Relaxed structures from a DFT study of these cases:
- tricarbonyl(1,3-cyclohexadiene)ruthenium adsorbed on a full inhibitor layer of butanal (bound by butanal → C4H8O*; 0.9 per nm²) on amorphous Si3N4 with 4.3 NH2 and 4.3 NH per nm²
- the reaction Ru(chd)(CO)3 → RuC9H8O3(NH2)* (in which the surface's Si-N bond parts, with what it took from the surface in brackets; Ru(chd)(CO)3 = tricarbonyl(1,3-cyclohexadiene)ruthenium) at a full inhibitor layer of butanal (bound by butanal → C4H8O*; 0.9 per nm²) on amorphous Si3N4 with 4.3 NH2 and 4.3 NH per nm²
- the reaction Ru(chd)(CO)3 → Ru(chd)(CO)2* + CO (Ru(chd)(CO)3 = tricarbonyl(1,3-cyclohexadiene)ruthenium) at a full inhibitor layer of butanal (bound by butanal → C4H8O*; 0.9 per nm²) on amorphous Si3N4 with 4.3 NH2 and 4.3 NH per nm²
- the reaction [C4H8O]* + Ru(chd)(CO)3 → [C4H8O]Ru(chd)(CO)2* + CO (Ru(chd)(CO)3 = tricarbonyl(1,3-cyclohexadiene)ruthenium) at a full inhibitor layer of butanal (bound by butanal → C4H8O*; 0.9 per nm²) on amorphous Si3N4 with 4.3 NH2 and 4.3 NH per nm²

They can include metastable forms and reference structures, such as a clean host or a free molecule. Learned potentials proposed many of the starting structures, and made any amorphous part.

A slab (C4H36N46OSi31), relaxed in r2SCAN+rVV10 with the first 39 atoms held:
118
Lattice="10.7284 0 0 0.5929 10.8538 0 0 0 27.5" pbc="T T F"
H 2.188 4.547 6
H 5.754 2.33 6.18
H 10.494 4.261 6.169
H 3.997 7.335 6.398
H 6.981 8.052 6.417
H 3.483 2.948 6.589
H 6.258 10.457 6.727
H 5.228 4.859 6.786
Si 1.007 4.577 6.898
H 1.956 8.568 7.009
H 10.335 1.802 7.178
N 3.734 6.919 7.282
Si 5.192 1.868 7.478
N 3.711 2.662 7.536
N 8.811 6.255 7.483
H 2.967 10.382 7.474
N 5.474 0.144 7.553
H 8.732 0.884 7.605
H 11.187 8.916 7.608
N 0.959 6.191 7.706
Si 7.428 7.49 7.714
N 8.138 0.096 7.828
Si 4.791 5.75 7.882
Si 2.231 7.385 7.867
N 10.335 8.554 8.019
N 1.193 3.546 8.275
Si 10.277 6.88 8.401
N 3.258 10.443 8.433
Si 10.619 2.415 8.501
N 6.178 6.616 8.522
Si 6.697 0.455 8.707
N 6.376 2.136 8.839
Si 2.889 3.427 8.774
Si 9.291 9.658 8.783
Si 8.696 4.95 8.914
N 7.897 8.588 8.904
N 9.094 3.269 8.985
N 3.942 4.813 9.137
N 2.371 7.853 9.543
Si 2.241 0.798 9.614
N 0.529 1.119 9.595
Si 3.468 9.265 9.632
Si 7.501 3.028 9.835
N 9.795 5.988 9.791
N 7.274 4.74 9.888
N 3.071 2.261 9.998
N 4.979 8.668 9.962
Si 6.632 8.936 10.012
Si 6.394 6.182 10.203
N 7.132 10.542 10.319
N 9.727 10.461 10.34
Si 3.892 5.096 10.82
N 3.358 10.552 10.82
Si 10.567 0.225 11.016
Si 1.966 7.097 11.126
N 6.907 7.608 11.112
N 4.983 6.276 11.214
N 2.28 5.365 11.294
N 7.814 2.458 11.449
Si 10.029 5.776 11.45
Si 8.437 10.331 11.479
Si 3.661 2.468 11.617
N 4.639 3.807 11.585
Si 4.779 7.95 11.573
N 10.509 4.145 11.796
N 0.387 7.08 11.821
N 3.091 8.015 12.084
N 0.884 9.695 12.08
N 4.772 1.284 12.191
N 8.859 8.826 12.229
Si 4.394 10.738 12.239
N 10.532 1.409 12.284
Si 9.46 2.787 12.267
Si 1.425 4.267 12.388
Si 6.482 1.772 12.526
H 5.103 4.027 12.462
N 8.685 6.039 12.477
Si 7.842 7.508 12.526
N 2.245 2.749 12.595
Si 10.486 8.504 12.581
N 5.262 9.307 12.572
N 7.422 0.387 12.878
Si 2.324 9.329 12.98
H 8.515 5.337 13.187
N 2.423 0.049 13.316
Si 1.32 1.421 13.27
H 5.777 9.169 13.435
H 7.869 10.65 13.686
N 6.226 2.884 13.805
N 9.08 3.218 13.915
N 1.247 4.857 14.011
N 7.016 7.643 14.045
H 0.801 5.761 14.121
H 7.035 3.343 14.205
O 10.384 8.313 14.238
H 9.841 3.767 14.308
H 6.353 6.919 14.291
H 8.899 2.427 14.524
H 5.495 2.684 14.47
H 2.151 7.57 14.495
N 1.971 8.567 14.494
H 2.053 4.795 14.618
H 7.679 7.747 14.806
N 0.871 1.588 14.921
H 0.58 9.974 15.038
C 0.69 8.881 15.061
H 0.47 2.46 15.232
H 1.606 1.302 15.554
H 10.654 6.385 16.085
H 1.639 6.595 16.423
C 0.493 8.416 16.494
C 0.636 6.92 16.722
H 10.223 8.738 16.81
H 1.215 8.958 17.114
C 0.406 6.54 18.18
H 0.516 5.466 18.339
H 10.129 6.824 18.501
H 1.117 7.05 18.834

A slab (C13H44N46O4RuSi31), relaxed in r2SCAN+rVV10 with the first 39 atoms held:
139
Lattice="10.7284 0 0 0.5929 10.8538 0 0 0 27.5" pbc="T T F"
H 2.188 4.547 6
H 5.754 2.33 6.18
H 10.494 4.261 6.169
H 3.997 7.335 6.398
H 6.981 8.052 6.417
H 3.483 2.948 6.589
H 6.258 10.457 6.727
H 5.228 4.859 6.786
Si 1.007 4.577 6.898
H 1.956 8.568 7.009
H 10.335 1.802 7.178
N 3.734 6.919 7.282
Si 5.192 1.868 7.478
N 3.711 2.662 7.536
N 8.811 6.255 7.483
H 2.967 10.382 7.474
N 5.474 0.144 7.553
H 8.732 0.884 7.605
H 11.187 8.916 7.608
N 0.959 6.191 7.706
Si 7.428 7.49 7.714
N 8.138 0.096 7.828
Si 4.791 5.75 7.882
Si 2.231 7.385 7.867
N 10.335 8.554 8.019
N 1.193 3.546 8.275
Si 10.277 6.88 8.401
N 3.258 10.443 8.433
Si 10.619 2.415 8.501
N 6.178 6.616 8.522
Si 6.697 0.455 8.707
N 6.376 2.136 8.839
Si 2.889 3.427 8.774
Si 9.291 9.658 8.783
Si 8.696 4.95 8.914
N 7.897 8.588 8.904
N 9.094 3.269 8.985
N 3.942 4.813 9.137
N 2.371 7.853 9.543
Si 2.244 0.804 9.605
N 0.532 1.131 9.596
Si 3.453 9.267 9.64
Si 7.487 3.038 9.839
N 9.811 5.974 9.794
N 7.281 4.754 9.906
N 4.971 8.689 9.95
N 3.079 2.26 9.991
Si 6.615 8.949 9.987
Si 6.373 6.193 10.21
N 7.142 10.544 10.314
N 9.741 10.473 10.314
Si 3.895 5.078 10.819
N 3.324 10.561 10.821
Si 10.584 0.207 11
Si 1.992 7.098 11.142
N 4.954 6.284 11.182
N 6.822 7.66 11.159
N 2.282 5.358 11.287
Si 8.463 10.277 11.44
N 7.797 2.463 11.47
Si 10.021 5.789 11.468
Si 3.683 2.476 11.606
N 4.666 3.797 11.572
Si 4.83 7.959 11.587
N 10.488 4.141 11.845
N 0.409 7.059 11.847
N 3.12 8.044 12.087
N 8.895 8.766 12.12
N 0.886 9.685 12.062
N 4.766 1.261 12.16
Si 9.459 2.761 12.201
Si 4.341 10.741 12.247
N 10.514 1.392 12.281
H 5.257 4.12 12.368
Si 1.438 4.281 12.402
Si 6.463 1.686 12.532
N 8.685 6.054 12.5
Si 7.833 7.518 12.546
N 2.248 2.749 12.562
Si 10.499 8.491 12.575
H 8.071 5.269 12.749
N 5.22 9.323 12.651
N 7.365 0.271 12.834
H 6.175 9.589 12.863
Si 2.305 9.317 12.996
Si 1.329 1.452 13.244
N 2.376 0.059 13.321
N 6.412 4.572 13.557
H 8.097 10.699 13.739
H 6.252 5.512 13.915
O 6.368 2.39 14.028
N 9.119 3.02 13.999
N 1.336 4.847 14.024
N 6.989 7.537 14.024
H 9.055 4.007 14.248
H 0.787 5.68 14.199
O 10.319 8.385 14.221
H 8.259 2.575 14.334
H 6.202 8.121 14.258
H 9.954 2.596 14.507
C 6.179 3.701 14.477
H 2.216 4.928 14.523
N 1.909 8.582 14.489
H 2.251 7.647 14.669
N 0.79 1.889 14.842
H 7.509 7.246 14.842
C 0.64 8.885 15.071
H 11.255 9.981 15.085
H 1.248 2.728 15.187
H 3.72 2.104 15.392
H 0.901 1.16 15.536
O 3.945 6.385 15.73
C 4.611 5.478 16.024
H 10.561 6.374 15.997
H 1.56 6.53 16.331
H 5.77 1.099 16.4
C 4.029 2.475 16.368
Ru 5.644 3.986 16.445
O 8.287 5.47 16.51
C 11.174 8.369 16.485
C 7.293 4.871 16.596
C 0.566 6.86 16.644
H 2.228 3.561 16.808
H 10.182 8.69 16.82
C 5.224 1.885 16.906
H 1.182 8.872 17.121
C 2.905 2.86 17.311
H 2.304 1.973 17.559
C 5.72 2.499 18.082
C 11.063 6.419 18.083
H 0.411 5.334 18.179
H 10.069 6.711 18.426
H 6.676 2.211 18.502
C 3.449 3.506 18.596
C 4.96 3.607 18.563
H 3.025 4.504 18.73
H 1.071 6.868 18.753
H 5.403 4.19 19.364
H 3.138 2.921 19.471
